Relaxed structures from a DFT study of these cases:
- the reaction N-H* + Mo(PhEt)2 → N-Mo(PhEt)(PhEt·H)* (Mo(PhEt)2 = bis(ethylbenzene)molybdenum) on amorphous Si3N4 with 4.3 NH2 and 4.3 NH per nm²
- the reaction Mo(PhEt)2 → Mo(PhEt)* + PhEt (Mo(PhEt)2 = bis(ethylbenzene)molybdenum) on amorphous Si3N4 with 4.3 NH2 and 4.3 NH per nm²
- bis(ethylbenzene)molybdenum adsorbed on amorphous Si3N4 with 4.3 NH2 and 4.3 NH per nm²

They can include metastable forms and reference structures, such as a clean host or a free molecule. Learned potentials proposed many of the starting structures, and made any amorphous part.

A slab (C16H48MoN46Si31), relaxed in r2SCAN+rVV10 with the first 39 atoms held:
142
Lattice="10.7284 0 0 0.5929 10.8538 0 0 0 32.5" pbc="T T F"
H 2.188 4.547 6
H 5.754 2.33 6.18
H 10.494 4.26 6.169
H 3.997 7.335 6.398
H 6.981 8.052 6.418
H 3.483 2.948 6.589
H 6.258 10.457 6.727
H 5.228 4.858 6.786
Si 1.007 4.578 6.898
H 1.956 8.568 7.009
H 10.335 1.802 7.178
N 3.734 6.919 7.282
Si 5.192 1.868 7.478
N 3.711 2.662 7.536
N 8.811 6.255 7.483
H 2.967 10.382 7.474
N 5.474 0.144 7.553
H 8.732 0.884 7.606
H 11.187 8.916 7.608
N 0.959 6.191 7.706
Si 7.428 7.49 7.714
N 8.138 0.096 7.828
Si 4.791 5.75 7.882
Si 2.231 7.385 7.867
N 10.335 8.554 8.019
N 1.193 3.546 8.276
Si 10.277 6.88 8.401
N 3.258 10.443 8.433
Si 10.619 2.415 8.501
N 6.178 6.616 8.522
Si 6.696 0.455 8.708
N 6.376 2.136 8.84
Si 2.89 3.427 8.774
Si 9.291 9.658 8.783
Si 8.696 4.95 8.914
N 7.897 8.588 8.904
N 9.094 3.269 8.985
N 3.942 4.813 9.137
N 2.371 7.853 9.543
Si 2.264 0.796 9.617
N 0.542 1.136 9.555
Si 3.487 9.26 9.629
Si 7.497 3.029 9.837
N 9.792 5.972 9.783
N 7.276 4.741 9.896
N 3.066 2.268 10.011
N 4.982 8.624 9.996
Si 6.64 8.918 10.041
Si 6.425 6.2 10.217
N 7.105 10.532 10.344
N 9.65 10.527 10.309
Si 3.919 5.09 10.825
N 3.434 10.559 10.806
Si 10.529 0.274 10.893
Si 1.97 7.06 11.1
N 7.028 7.594 11.11
N 5.013 6.278 11.246
N 2.299 5.335 11.288
Si 10.03 5.752 11.439
N 7.79 2.456 11.457
Si 8.434 10.338 11.504
Si 3.644 2.449 11.641
N 4.631 3.786 11.6
Si 4.713 7.941 11.613
N 0.972 9.691 11.612
N 10.513 4.115 11.779
N 0.385 7.053 11.751
N 3.04 7.994 12.13
N 4.743 1.269 12.247
N 10.485 1.369 12.257
Si 9.438 2.78 12.265
Si 4.388 10.701 12.261
H 5.143 4.001 12.449
Si 1.423 4.248 12.394
Si 10.648 8.577 12.414
N 8.976 8.865 12.352
Si 6.457 1.763 12.534
N 8.732 6.035 12.518
N 2.219 2.705 12.625
Si 7.926 7.524 12.551
N 5.264 9.272 12.589
Si 2.155 9.368 12.832
N 7.391 0.381 12.897
Si 1.262 1.376 13.25
H 8.58 5.332 13.233
N 2.962 10.828 13.315
H 5.801 9.121 13.439
H 7.843 10.652 13.71
N 6.224 2.871 13.815
N 9.067 3.242 13.903
N 0.873 8.801 13.87
N 1.256 4.905 13.982
H 0.92 5.86 14.015
H 6.974 3.462 14.141
N 7.087 7.719 14.05
H 4.375 4.952 14.264
H 6.406 7.025 14.337
H 9.901 3.618 14.354
H 8.68 2.512 14.488
H 5.457 2.755 14.458
H 3.075 7.055 14.476
H 2.031 4.807 14.628
H 0.974 8.132 14.62
H 7.696 7.904 14.838
N 0.755 1.598 14.882
H 10.519 1.352 15.057
C 4.578 5.629 15.088
C 3.83 6.825 15.215
H 1.336 1.081 15.529
H 6.16 4.406 15.958
C 5.588 5.323 16.037
H 1.612 3.503 16.26
C 4.093 7.711 16.288
H 3.64 2.104 16.371
H 3.519 8.626 16.385
H 8.554 5.917 16.535
H 0.601 5.695 16.86
C 1.999 4.059 17.11
C 5.869 6.207 17.115
Mo 3.656 5.654 17.169
C 5.112 7.403 17.226
H 8.336 7.472 17.349
C 3.692 2.213 17.46
C 1.416 5.301 17.458
C 8.343 6.389 17.499
H 4.751 2.197 17.732
H 3.396 0.086 17.811
C 3.095 3.539 17.843
H 1.907 1.043 17.863
C 2.968 1.04 18.125
C 7.001 5.906 18.055
H 5.306 8.077 18.054
H 7.046 4.827 18.229
H 9.162 6.147 18.179
C 1.9 6.027 18.575
H 1.458 6.979 18.843
C 3.568 4.269 18.968
H 6.806 6.376 19.023
H 3.036 1.106 19.212
C 2.968 5.498 19.339
H 4.41 3.886 19.537
H 3.35 6.051 20.189

A slab (C16H48MoN46Si31), relaxed in r2SCAN+rVV10 with the first 39 atoms held:
142
Lattice="10.7284 0 0 0.5929 10.8538 0 0 0 32.5" pbc="T T F"
H 2.188 4.547 6
H 5.754 2.33 6.18
H 10.494 4.26 6.169
H 3.997 7.335 6.398
H 6.981 8.052 6.418
H 3.483 2.948 6.589
H 6.258 10.457 6.727
H 5.228 4.858 6.786
Si 1.007 4.578 6.898
H 1.956 8.568 7.009
H 10.335 1.802 7.178
N 3.734 6.919 7.282
Si 5.192 1.868 7.478
N 3.711 2.662 7.536
N 8.811 6.255 7.483
H 2.967 10.382 7.474
N 5.474 0.144 7.553
H 8.732 0.884 7.606
H 11.187 8.916 7.608
N 0.959 6.191 7.706
Si 7.428 7.49 7.714
N 8.138 0.096 7.828
Si 4.791 5.75 7.882
Si 2.231 7.385 7.867
N 10.335 8.554 8.019
N 1.193 3.546 8.276
Si 10.277 6.88 8.401
N 3.258 10.443 8.433
Si 10.619 2.415 8.501
N 6.178 6.616 8.522
Si 6.696 0.455 8.708
N 6.376 2.136 8.84
Si 2.89 3.427 8.774
Si 9.291 9.658 8.783
Si 8.696 4.95 8.914
N 7.897 8.588 8.904
N 9.094 3.269 8.985
N 3.942 4.813 9.137
N 2.371 7.853 9.543
Si 2.252 0.796 9.614
N 0.531 1.138 9.562
Si 3.476 9.264 9.639
Si 7.494 3.032 9.843
N 9.802 5.962 9.781
N 7.278 4.75 9.9
N 3.057 2.269 10.009
N 4.976 8.64 9.989
Si 6.625 8.933 10.009
Si 6.412 6.207 10.218
N 7.104 10.534 10.342
N 9.652 10.511 10.31
Si 3.932 5.081 10.824
N 3.4 10.565 10.811
Si 10.531 0.256 10.904
Si 2.003 7.086 11.112
N 6.945 7.644 11.141
N 5.003 6.276 11.231
N 2.33 5.35 11.332
Si 10.049 5.748 11.438
N 7.781 2.453 11.461
Si 8.434 10.283 11.494
Si 3.651 2.45 11.628
N 4.669 3.768 11.571
Si 4.789 7.951 11.63
N 0.964 9.666 11.611
N 0.407 7.047 11.736
N 10.523 4.101 11.806
N 3.082 8.025 12.141
N 4.72 1.249 12.232
N 10.486 1.349 12.277
Si 9.425 2.76 12.274
N 8.964 8.809 12.329
Si 4.328 10.705 12.281
H 5.154 4.005 12.428
Si 1.434 4.268 12.396
Si 10.642 8.55 12.421
Si 6.436 1.732 12.526
N 8.747 6.024 12.506
N 2.236 2.74 12.621
Si 7.89 7.477 12.569
N 5.222 9.288 12.695
N 7.271 0.272 12.86
Si 2.135 9.366 12.854
H 6.182 9.571 12.871
H 8.495 5.245 13.107
Si 1.267 1.427 13.257
N 2.908 10.846 13.324
H 1.583 6.092 13.774
H 8.164 10.844 13.781
N 6.236 2.766 13.86
N 9.007 3.207 13.896
N 0.86 8.793 13.87
H 4.136 4.587 14.021
N 1.245 5.142 13.954
N 6.949 7.39 13.979
H 6.826 3.547 14.095
H 10.975 5.277 14.113
H 6.149 7.961 14.192
H 8.4 2.556 14.382
H 5.399 2.729 14.418
H 9.869 3.231 14.443
H 3.95 7.017 14.469
H 0.91 8.186 14.679
N 0.79 1.932 14.831
H 7.227 6.821 14.763
C 4.11 4.925 15.049
H 9.064 5.537 15.265
C 3.911 6.309 15.29
H 9.631 10.158 15.305
H 0.251 1.27 15.376
H 1.539 2.315 15.4
H 8.986 7.978 15.511
H 3.888 2.907 15.87
C 9.755 6.043 15.931
C 3.873 3.972 16.076
Mo 2.147 5.303 16.089
C 9.695 7.4 16.091
H 3.064 8.75 16.076
H 5.569 8.78 16.07
C 9.472 10.312 16.377
H 8.927 0.531 16.581
C 10.714 5.255 16.647
C 3.68 6.783 16.629
H 8.463 9.975 16.629
H 10.569 4.171 16.669
C 3.619 8.262 16.886
H 0.794 9.933 16.863
C 10.52 8.061 17.048
C 5.008 8.894 17
C 10.535 9.568 17.179
H 4.933 9.963 17.211
C 3.664 4.438 17.422
C 3.676 5.831 17.686
C 0.697 5.874 17.753
H 5.588 8.424 17.797
H 3.058 8.451 17.804
C 0.561 7.288 17.886
H 3.528 3.727 18.227
H 10.449 9.835 18.238
H 0.97 5.296 18.629
H 3.444 6.175 18.688
H 1.076 7.772 18.712

A slab (C16H48MoN46Si31), relaxed in r2SCAN+rVV10 with the first 39 atoms held:
142
Lattice="10.7284 0 0 0.5929 10.8538 0 0 0 32.5" pbc="T T F"
H 2.188 4.547 6
H 5.754 2.33 6.18
H 10.494 4.26 6.169
H 3.997 7.335 6.398
H 6.981 8.052 6.418
H 3.483 2.948 6.589
H 6.258 10.457 6.727
H 5.228 4.858 6.786
Si 1.007 4.578 6.898
H 1.956 8.568 7.009
H 10.335 1.802 7.178
N 3.734 6.919 7.282
Si 5.192 1.868 7.478
N 3.711 2.662 7.536
N 8.811 6.255 7.483
H 2.967 10.382 7.474
N 5.474 0.144 7.553
H 8.732 0.884 7.606
H 11.187 8.916 7.608
N 0.959 6.191 7.706
Si 7.428 7.49 7.714
N 8.138 0.096 7.828
Si 4.791 5.75 7.882
Si 2.231 7.385 7.867
N 10.335 8.554 8.019
N 1.193 3.546 8.276
Si 10.277 6.88 8.401
N 3.258 10.443 8.433
Si 10.619 2.415 8.501
N 6.178 6.616 8.522
Si 6.696 0.455 8.708
N 6.376 2.136 8.84
Si 2.89 3.427 8.774
Si 9.291 9.658 8.783
Si 8.696 4.95 8.914
N 7.897 8.588 8.904
N 9.094 3.269 8.985
N 3.942 4.813 9.137
N 2.371 7.853 9.543
Si 2.259 0.794 9.617
N 0.536 1.135 9.56
Si 3.485 9.261 9.628
Si 7.498 3.029 9.835
N 9.804 5.959 9.785
N 7.274 4.739 9.891
N 3.074 2.26 9.999
N 4.979 8.626 10.003
Si 6.638 8.915 10.038
Si 6.421 6.197 10.213
N 7.096 10.53 10.345
N 9.639 10.517 10.318
Si 3.916 5.096 10.825
N 3.427 10.558 10.807
Si 10.519 0.268 10.896
Si 1.962 7.067 11.101
N 7.04 7.584 11.09
N 5.011 6.283 11.248
N 2.289 5.346 11.268
Si 10.047 5.741 11.445
N 7.795 2.46 11.453
Si 8.417 10.341 11.513
Si 3.647 2.446 11.627
N 4.621 3.791 11.6
Si 4.697 7.943 11.614
N 0.958 9.682 11.609
N 10.538 4.112 11.819
N 11.108 7.058 11.756
N 3.032 7.992 12.143
N 4.741 1.27 12.251
N 10.474 1.355 12.267
Si 9.441 2.777 12.268
Si 4.377 10.704 12.263
Si 1.47 4.257 12.4
Si 10.628 8.576 12.421
N 8.947 8.863 12.383
Si 6.453 1.79 12.538
H 5.078 4.005 12.485
N 8.742 6.025 12.513
Si 7.915 7.498 12.534
N 2.216 2.684 12.589
N 5.267 9.274 12.59
Si 2.14 9.365 12.832
N 7.381 0.398 12.9
Si 1.258 1.387 13.236
H 8.575 5.312 13.214
N 2.94 10.826 13.313
H 5.72 9.106 13.482
H 7.838 10.666 13.712
N 6.223 2.946 13.779
N 9.036 3.229 13.902
N 0.854 8.809 13.872
N 1.604 4.955 13.966
N 6.997 7.565 14.016
H 7.005 3.509 14.082
H 1.255 5.889 14.121
H 6.31 6.824 14.119
H 9.875 3.525 14.392
H 8.609 2.495 14.455
H 5.551 2.767 14.509
H 0.962 8.138 14.619
H 1.438 4.349 14.758
H 7.592 7.537 14.836
H 5.319 0.152 14.911
N 0.763 1.767 14.85
H 10.593 1.377 15.104
H 3.515 1.846 15.11
H 3.536 8.538 15.433
H 8.249 0.582 15.6
H 1.437 1.477 15.553
C 5.117 0.605 15.877
H 1.684 10.136 15.877
C 4.076 1.559 15.993
H 7.406 9.424 16.04
H 3.93 5.921 16.293
H 5.74 7.657 16.287
C 3.352 8.887 16.446
H 9.772 10.162 16.393
C 8.351 0.009 16.526
C 2.305 9.803 16.699
C 7.637 10.129 16.846
H 5.439 5.242 16.913
C 5.887 0.218 17.004
C 4.656 5.979 17.108
C 5.239 7.392 17.222
H 8.61 0.707 17.326
C 3.786 2.136 17.255
H 2.986 2.862 17.349
C 4.184 8.421 17.501
Mo 4.267 10.712 17.45
H 7.758 9.54 17.76
H 4.148 5.692 18.031
H 5.997 7.424 18.01
C 2.092 10.289 18.011
H 0.71 0.154 18.201
C 5.579 0.8 18.264
C 4.537 1.751 18.392
C 3.947 8.905 18.814
H 6.147 0.5 19.139
C 2.917 9.842 19.073
H 4.307 2.176 19.363
H 4.585 8.568 19.625
H 2.761 10.213 20.079

A slab (C16H48MoN46Si31), relaxed in r2SCAN+rVV10 with the first 39 atoms held:
142
Lattice="10.7284 0 0 0.5929 10.8538 0 0 0 32.5" pbc="T T F"
H 2.188 4.547 6
H 5.754 2.33 6.18
H 10.494 4.26 6.169
H 3.997 7.335 6.398
H 6.981 8.052 6.418
H 3.483 2.948 6.589
H 6.258 10.457 6.727
H 5.228 4.858 6.786
Si 1.007 4.578 6.898
H 1.956 8.568 7.009
H 10.335 1.802 7.178
N 3.734 6.919 7.282
Si 5.192 1.868 7.478
N 3.711 2.662 7.536
N 8.811 6.255 7.483
H 2.967 10.382 7.474
N 5.474 0.144 7.553
H 8.732 0.884 7.606
H 11.187 8.916 7.608
N 0.959 6.191 7.706
Si 7.428 7.49 7.714
N 8.138 0.096 7.828
Si 4.791 5.75 7.882
Si 2.231 7.385 7.867
N 10.335 8.554 8.019
N 1.193 3.546 8.276
Si 10.277 6.88 8.401
N 3.258 10.443 8.433
Si 10.619 2.415 8.501
N 6.178 6.616 8.522
Si 6.696 0.455 8.708
N 6.376 2.136 8.84
Si 2.89 3.427 8.774
Si 9.291 9.658 8.783
Si 8.696 4.95 8.914
N 7.897 8.588 8.904
N 9.094 3.269 8.985
N 3.942 4.813 9.137
N 2.371 7.853 9.543
Si 2.263 0.797 9.616
N 0.54 1.139 9.558
Si 3.486 9.262 9.633
Si 7.496 3.029 9.839
N 9.803 5.96 9.783
N 7.276 4.742 9.896
N 3.07 2.269 10.007
N 4.986 8.632 9.991
Si 6.643 8.92 10.04
Si 6.427 6.203 10.216
N 7.107 10.531 10.345
N 9.647 10.522 10.314
Si 3.933 5.093 10.827
N 3.432 10.565 10.806
Si 10.528 0.268 10.895
Si 1.972 7.078 11.102
N 7.032 7.592 11.106
N 5.014 6.288 11.242
N 2.323 5.355 11.329
Si 10.042 5.744 11.442
N 7.792 2.458 11.458
Si 8.432 10.323 11.511
Si 3.668 2.452 11.626
N 4.66 3.789 11.59
Si 4.719 7.953 11.605
N 0.962 9.686 11.609
N 10.534 4.108 11.809
N 0.391 7.047 11.753
N 3.043 8.025 12.104
N 4.748 1.266 12.238
N 10.503 1.362 12.267
Si 9.438 2.767 12.269
Si 4.383 10.706 12.262
Si 1.456 4.262 12.399
Si 10.647 8.568 12.426
N 8.968 8.847 12.368
Si 6.461 1.76 12.543
H 5.114 4.016 12.47
N 8.753 6.027 12.526
N 2.251 2.723 12.613
Si 7.916 7.501 12.557
N 5.27 9.28 12.587
Si 2.144 9.373 12.832
N 7.394 0.375 12.895
Si 1.285 1.407 13.232
H 8.545 5.295 13.197
N 2.946 10.839 13.313
H 5.768 9.128 13.459
H 3.469 6.605 13.732
H 7.87 10.665 13.725
N 6.198 2.829 13.848
N 9 3.187 13.898
N 0.884 8.78 13.868
N 7.023 7.612 14.029
N 1.323 4.908 14.052
H 0.552 5.571 14.078
H 6.875 3.485 14.203
H 6.234 6.995 14.198
H 8.492 2.45 14.375
H 9.847 3.329 14.44
H 5.409 2.685 14.455
H 1.03 4.101 14.608
H 4.122 4.343 14.643
H 1.04 8.047 14.557
C 3.827 6.495 14.744
N 0.798 1.861 14.834
H 7.581 7.632 14.874
H 0.072 1.272 15.226
C 4.213 5.231 15.255
H 3.393 8.526 15.316
H 1.571 1.879 15.49
H 4.866 10.214 15.608
C 3.776 7.573 15.673
H 6.523 9.61 15.673
H 10.149 4.772 16.148
H 10.204 7.267 16.05
Mo 2.226 5.874 16.179
C 5.689 9.963 16.283
H 0.919 9.3 16.386
C 4.517 5.201 16.631
C 10.902 6.729 16.682
C 4.788 7.598 16.748
H 5.404 0.027 16.788
C 10.859 5.307 16.768
H 4.681 4.239 17.105
C 5.162 6.391 17.217
C 5.27 8.905 17.307
C 1.188 7.436 17.389
C 1.228 8.935 17.37
H 2.258 9.268 17.524
H 0.949 3.489 17.648
C 1.016 4.566 17.593
H 4.458 9.333 17.913
H 5.912 6.276 17.993
H 6.092 8.71 18.003
C 2.068 6.703 18.246
C 2.023 5.285 18.301
H 10.016 9.226 18.303
H 11.094 10.621 18.443
C 11.054 9.53 18.453
H 2.879 7.227 18.737
H 2.75 4.753 18.899
H 0.629 9.189 19.445

A slab (C16H48MoN46Si31), relaxed in r2SCAN+rVV10 with the first 39 atoms held:
142
Lattice="10.7284 0 0 0.5929 10.8538 0 0 0 32.5" pbc="T T F"
H 2.188 4.547 6
H 5.754 2.33 6.18
H 10.494 4.26 6.169
H 3.997 7.335 6.398
H 6.981 8.052 6.418
H 3.483 2.948 6.589
H 6.258 10.457 6.727
H 5.228 4.858 6.786
Si 1.007 4.578 6.898
H 1.956 8.568 7.009
H 10.335 1.802 7.178
N 3.734 6.919 7.282
Si 5.192 1.868 7.478
N 3.711 2.662 7.536
N 8.811 6.255 7.483
H 2.967 10.382 7.474
N 5.474 0.144 7.553
H 8.732 0.884 7.606
H 11.187 8.916 7.608
N 0.959 6.191 7.706
Si 7.428 7.49 7.714
N 8.138 0.096 7.828
Si 4.791 5.75 7.882
Si 2.231 7.385 7.867
N 10.335 8.554 8.019
N 1.193 3.546 8.276
Si 10.277 6.88 8.401
N 3.258 10.443 8.433
Si 10.619 2.415 8.501
N 6.178 6.616 8.522
Si 6.696 0.455 8.708
N 6.376 2.136 8.84
Si 2.89 3.427 8.774
Si 9.291 9.658 8.783
Si 8.696 4.95 8.914
N 7.897 8.588 8.904
N 9.094 3.269 8.985
N 3.942 4.813 9.137
N 2.371 7.853 9.543
Si 2.266 0.796 9.617
N 0.544 1.136 9.553
Si 3.487 9.26 9.629
Si 7.496 3.029 9.837
N 9.791 5.972 9.783
N 7.276 4.742 9.896
N 3.067 2.269 10.012
N 4.982 8.624 9.993
Si 6.639 8.92 10.04
Si 6.424 6.201 10.218
N 7.106 10.533 10.343
N 9.652 10.528 10.307
Si 3.918 5.089 10.826
N 3.434 10.559 10.806
Si 10.531 0.273 10.891
Si 1.97 7.059 11.099
N 7.024 7.597 11.113
N 5.012 6.277 11.246
N 2.297 5.334 11.283
Si 10.028 5.753 11.439
N 7.786 2.456 11.457
Si 8.436 10.341 11.503
Si 3.64 2.45 11.644
N 4.628 3.788 11.61
Si 4.715 7.941 11.611
N 0.974 9.692 11.614
N 0.385 7.053 11.748
N 10.51 4.116 11.78
N 3.041 7.989 12.133
N 4.741 1.27 12.247
N 10.482 1.367 12.252
Si 9.436 2.777 12.262
N 8.98 8.867 12.346
Si 4.385 10.702 12.262
Si 1.42 4.249 12.392
Si 10.651 8.577 12.412
Si 6.453 1.765 12.535
H 5.102 4.011 12.479
N 8.732 6.041 12.521
N 2.214 2.704 12.625
Si 7.928 7.531 12.55
N 5.261 9.274 12.588
Si 2.157 9.363 12.836
N 7.388 0.381 12.896
Si 1.256 1.374 13.248
H 8.56 5.321 13.214
N 2.958 10.827 13.315
H 5.818 9.132 13.426
H 7.84 10.651 13.709
N 6.217 2.87 13.824
N 9.062 3.235 13.898
N 0.875 8.791 13.871
N 1.26 4.916 13.975
H 0.913 5.866 14.002
N 7.1 7.752 14.051
H 6.991 3.417 14.173
H 9.892 3.618 14.349
H 3.405 6.638 14.345
H 6.403 7.085 14.363
H 8.693 2.496 14.484
H 5.494 2.684 14.502
H 2.051 4.844 14.606
H 0.988 8.093 14.593
H 5.151 4.911 14.789
H 7.712 7.955 14.831
N 0.731 1.602 14.871
H 10.508 1.311 15.044
C 3.979 6.676 15.265
H 1.331 1.134 15.538
C 4.984 5.702 15.514
H 8.336 5.547 15.559
H 3.507 2.269 15.981
H 2.986 8.46 16.012
H 1.529 3.642 16.169
C 3.75 7.712 16.2
H 6.673 3.841 16.397
C 8.257 5.297 16.619
C 5.771 5.75 16.698
H 9.03 4.559 16.844
C 6.868 4.756 16.964
H 3.514 0.088 17.131
C 3.696 2.254 17.06
C 1.951 4.087 17.064
H 0.501 5.695 17.139
H 4.782 2.277 17.198
H 8.472 6.199 17.198
Mo 3.581 5.699 17.303
C 4.522 7.772 17.384
H 2.042 0.951 17.607
C 1.354 5.24 17.629
C 5.527 6.802 17.625
C 3.134 0.963 17.662
C 3.086 3.487 17.669
H 6.843 4.478 18.022
H 4.338 8.552 18.115
H 6.102 6.838 18.545
H 3.405 0.873 18.716
C 1.874 5.796 18.822
C 3.598 4.049 18.866
H 1.429 6.686 19.249
H 4.474 3.611 19.332
C 2.996 5.197 19.442
H 3.41 5.627 20.347

A slab (C16H48MoN46Si31), relaxed in r2SCAN+rVV10 with the first 39 atoms held:
142
Lattice="10.7284 0 0 0.5929 10.8538 0 0 0 32.5" pbc="T T F"
H 2.188 4.547 6
H 5.754 2.33 6.18
H 10.494 4.26 6.169
H 3.997 7.335 6.398
H 6.981 8.052 6.418
H 3.483 2.948 6.589
H 6.258 10.457 6.727
H 5.228 4.858 6.786
Si 1.007 4.578 6.898
H 1.956 8.568 7.009
H 10.335 1.802 7.178
N 3.734 6.919 7.282
Si 5.192 1.868 7.478
N 3.711 2.662 7.536
N 8.811 6.255 7.483
H 2.967 10.382 7.474
N 5.474 0.144 7.553
H 8.732 0.884 7.606
H 11.187 8.916 7.608
N 0.959 6.191 7.706
Si 7.428 7.49 7.714
N 8.138 0.096 7.828
Si 4.791 5.75 7.882
Si 2.231 7.385 7.867
N 10.335 8.554 8.019
N 1.193 3.546 8.276
Si 10.277 6.88 8.401
N 3.258 10.443 8.433
Si 10.619 2.415 8.501
N 6.178 6.616 8.522
Si 6.696 0.455 8.708
N 6.376 2.136 8.84
Si 2.89 3.427 8.774
Si 9.291 9.658 8.783
Si 8.696 4.95 8.914
N 7.897 8.588 8.904
N 9.094 3.269 8.985
N 3.942 4.813 9.137
N 2.371 7.853 9.543
Si 2.263 0.796 9.617
N 0.541 1.135 9.555
Si 3.487 9.26 9.628
Si 7.497 3.029 9.838
N 9.795 5.97 9.784
N 7.275 4.741 9.894
N 3.065 2.269 10.012
N 4.983 8.625 9.991
Si 6.641 8.919 10.04
Si 6.425 6.2 10.217
N 7.104 10.532 10.345
N 9.646 10.524 10.311
Si 3.919 5.092 10.825
N 3.433 10.559 10.804
Si 10.526 0.272 10.892
Si 1.967 7.062 11.097
N 7.029 7.594 11.109
N 5.012 6.281 11.245
N 2.297 5.338 11.283
Si 10.032 5.75 11.441
N 7.789 2.46 11.459
Si 8.43 10.337 11.509
Si 3.645 2.452 11.641
N 4.629 3.792 11.61
Si 4.714 7.944 11.607
N 0.965 9.688 11.61
N 10.52 4.115 11.789
N 0.386 7.051 11.757
N 3.04 7.998 12.122
N 4.744 1.272 12.246
N 10.484 1.364 12.256
Si 9.439 2.779 12.269
Si 4.389 10.704 12.257
Si 1.431 4.251 12.396
Si 10.647 8.574 12.423
N 8.972 8.863 12.364
Si 6.456 1.773 12.54
H 5.101 4.017 12.481
N 8.73 6.03 12.515
N 2.222 2.705 12.627
Si 7.923 7.516 12.553
N 5.266 9.275 12.583
Si 2.154 9.37 12.822
N 7.389 0.386 12.9
Si 1.26 1.381 13.243
H 8.582 5.327 13.232
N 2.959 10.829 13.308
H 5.795 9.122 13.437
H 7.84 10.658 13.714
N 6.212 2.879 13.827
N 9.056 3.234 13.903
N 0.883 8.8 13.872
N 1.305 4.917 13.986
H 1.054 5.897 14.028
N 7.069 7.688 14.047
H 6.979 3.424 14.19
H 3.298 6.855 14.218
H 6.358 7.016 14.312
H 9.899 3.583 14.359
H 8.692 2.482 14.476
H 5.476 2.699 14.491
H 2.063 4.748 14.633
H 1.02 8.126 14.615
N 0.722 1.647 14.858
H 7.653 7.868 14.853
H 10.59 1.156 15.068
C 3.887 6.949 15.122
H 4.436 4.847 15.172
H 3.538 9.086 15.339
H 1.409 1.375 15.55
C 4.54 5.811 15.664
C 4.032 8.211 15.746
H 7.606 4.832 15.774
H 0.457 5.769 16.376
H 1.501 3.555 16.475
C 5.334 5.913 16.836
C 7.553 4.749 16.862
C 4.814 8.327 16.92
H 5.608 3.811 17.013
H 0.541 8.179 17.083
H 8.084 3.841 17.154
C 1.051 6.069 17.234
C 6.102 4.728 17.349
H 8.092 5.603 17.282
Mo 3.242 6.737 17.299
H 4.908 9.286 17.417
C 5.462 7.184 17.459
C 1.678 3.632 17.55
C 1.095 7.428 17.636
H 2.627 3.132 17.767
C 1.781 5.078 17.94
H 0.466 1.879 17.993
H 10.313 3.409 18.062
C 0.538 2.928 18.289
H 6.079 4.718 18.442
H 6.051 7.273 18.366
C 1.863 7.808 18.763
C 2.555 5.474 19.062
H 1.907 8.847 19.066
H 0.683 2.969 19.371
C 2.596 6.83 19.476
H 3.126 4.727 19.604
H 3.197 7.118 20.33

A slab (C8H38MoN46Si31), relaxed in r2SCAN+rVV10 with the first 39 atoms held:
124
Lattice="10.7284 0 0 0.5929 10.8538 0 0 0 32.5" pbc="T T F"
H 2.188 4.547 6
H 5.754 2.33 6.18
H 10.494 4.261 6.169
H 3.997 7.335 6.398
H 6.981 8.052 6.418
H 3.483 2.948 6.589
H 6.258 10.457 6.727
H 5.228 4.859 6.786
Si 1.007 4.577 6.898
H 1.956 8.568 7.009
H 10.335 1.802 7.179
N 3.734 6.919 7.282
Si 5.192 1.868 7.478
N 3.711 2.662 7.536
N 8.811 6.255 7.483
H 2.967 10.382 7.474
N 5.474 0.144 7.553
H 8.732 0.884 7.606
H 11.187 8.916 7.608
N 0.959 6.191 7.706
Si 7.428 7.49 7.714
N 8.138 0.096 7.828
Si 4.791 5.75 7.882
Si 2.231 7.385 7.867
N 10.335 8.554 8.019
N 1.193 3.546 8.275
Si 10.277 6.88 8.401
N 3.258 10.443 8.433
Si 10.619 2.415 8.501
N 6.178 6.616 8.522
Si 6.697 0.455 8.707
N 6.376 2.136 8.839
Si 2.889 3.427 8.774
Si 9.291 9.658 8.783
Si 8.696 4.95 8.914
N 7.897 8.588 8.904
N 9.094 3.269 8.985
N 3.942 4.813 9.137
N 2.371 7.853 9.543
Si 2.258 0.797 9.613
N 0.537 1.144 9.57
Si 3.471 9.262 9.64
Si 7.492 3.031 9.847
N 9.804 5.966 9.783
N 7.281 4.753 9.909
N 3.072 2.265 10
N 4.973 8.641 9.984
Si 6.62 8.937 10.007
Si 6.402 6.206 10.217
N 7.106 10.535 10.34
N 9.655 10.521 10.305
Si 3.914 5.079 10.822
N 3.404 10.567 10.81
Si 10.533 0.257 10.904
Si 1.996 7.069 11.114
N 4.994 6.271 11.225
N 6.922 7.651 11.151
N 2.295 5.332 11.271
Si 10.044 5.756 11.443
N 7.771 2.461 11.469
Si 8.438 10.304 11.489
Si 3.65 2.435 11.625
N 4.631 3.78 11.613
Si 4.788 7.945 11.626
N 0.967 9.669 11.618
N 10.504 4.115 11.811
N 0.404 7.04 11.771
N 3.081 8.01 12.14
N 4.73 1.245 12.232
N 10.469 1.345 12.285
Si 9.44 2.766 12.288
N 8.968 8.823 12.314
Si 4.338 10.699 12.277
Si 1.429 4.23 12.365
Si 10.643 8.558 12.426
Si 6.439 1.747 12.547
H 5.066 4.025 12.496
N 8.738 6.048 12.507
N 2.215 2.685 12.593
Si 7.888 7.508 12.564
N 5.228 9.282 12.688
H 6.191 9.558 12.847
N 7.306 0.301 12.868
H 8.242 5.25 12.878
Si 2.143 9.346 12.858
Si 1.261 1.384 13.247
N 2.925 10.821 13.325
H 8.112 10.787 13.782
N 6.175 2.776 13.884
N 9.1 3.123 13.936
N 0.851 8.797 13.88
N 1.421 4.9 13.973
H 1.12 5.868 14.021
N 6.986 7.409 14.006
H 6.846 3.409 14.281
H 9.036 4.083 14.324
H 6.223 8.017 14.258
H 2.332 4.85 14.419
H 8.573 2.485 14.513
H 5.352 2.659 14.453
H 0.918 8.165 14.666
H 7.457 7.038 14.819
N 0.813 1.694 14.904
H 10.707 1.182 15.173
H 1.537 1.391 15.547
Mo 10.799 3.832 15.556
H 3.398 3.437 15.827
H 9.865 6.669 16.161
H 3.594 5.124 16.326
H 8.131 4.858 16.441
C 10.146 5.698 16.564
C 3.621 4.09 16.679
C 9.166 4.668 16.732
H 1.537 6.164 16.688
C 0.773 5.414 16.9
H 4.642 3.888 17.016
C 9.51 3.415 17.327
C 1.172 4.15 17.431
H 8.755 2.655 17.505
C 10.877 3.162 17.63
C 2.606 3.856 17.798
H 0.435 2.177 17.996
H 2.672 2.812 18.12
H 2.897 4.456 18.67
